Relaxed point defects in WMo7Na16O32 (P-43m)

Each is one defect in a periodic cell, named by the atoms that it adds and removes. Nearby atoms may have rearranged, and its site needn't be the most stable one. Unless it was free, the lattice is the bulk crystal's, which may come from another functional.

One interstitial Na atom (Mo7Na17O32W, net moment 1 μB), relaxed in r2SCAN with the lattice free:
57
Lattice="8.9992 -0.0305 -0.0438 -0.0305 9.2449 -0.0545 -0.0444 -0.0547 9.2217" pbc="T T T"
W 0.041 9.213 -0.027
O 5.599 3.441 0.551
O 8.07 0.984 1.031
O 3.614 5.484 1.01
O 1.047 8.152 1.004
Na 5.678 1.094 1.128
Na 8.006 3.354 1.121
Na 1.118 5.747 1.11
Na 3.399 8.011 1.111
O 5.76 8.021 1.133
O 3.317 1.231 1.288
O 7.622 5.833 1.323
O 1.36 3.348 1.383
Mo 6.732 7.062 2.256
Mo 2.402 2.299 2.363
Na 5.578 4.23 2.542
O 7.837 8.033 3.249
Na 7.997 1.095 3.393
O 1.355 1.307 3.399
O 3.579 3.284 3.351
O 5.629 6.21 3.365
Na 1.074 8.021 3.432
O 5.546 0.573 3.486
O 7.633 3.5 3.517
O 0.848 5.53 3.51
Na 3.201 5.696 3.471
O 3.306 8.004 3.552
Na 5.69 2.502 4.407
Mo 8.805 4.499 4.506
Mo 4.416 8.971 4.548
O 3.564 0.96 5.539
O 0.856 3.485 5.53
O 7.873 5.568 5.569
Na 3.207 3.443 5.744
Na 5.51 5.703 5.744
O 5.396 8.014 5.669
Na 7.748 8.048 5.706
Na 1.055 1.095 5.802
O 3.111 5.827 5.838
O 7.556 1.328 5.854
O 1.113 7.922 5.854
O 5.564 3.381 6.356
Mo 2.115 6.868 6.878
Mo 6.702 2.239 7.166
O 1.118 5.844 7.933
O 3.148 7.884 7.896
Na 3.384 1.087 8.047
Na 1.07 3.395 8.045
O 3.272 3.525 8.045
O 5.404 5.7 8.047
Na 7.757 5.658 8.018
Na 5.553 8.002 8.01
O 5.716 1.047 8.057
O 7.874 3.256 8.056
O 7.953 8.106 8.13
O 1.031 0.945 8.19
Mo 4.436 4.518 8.954
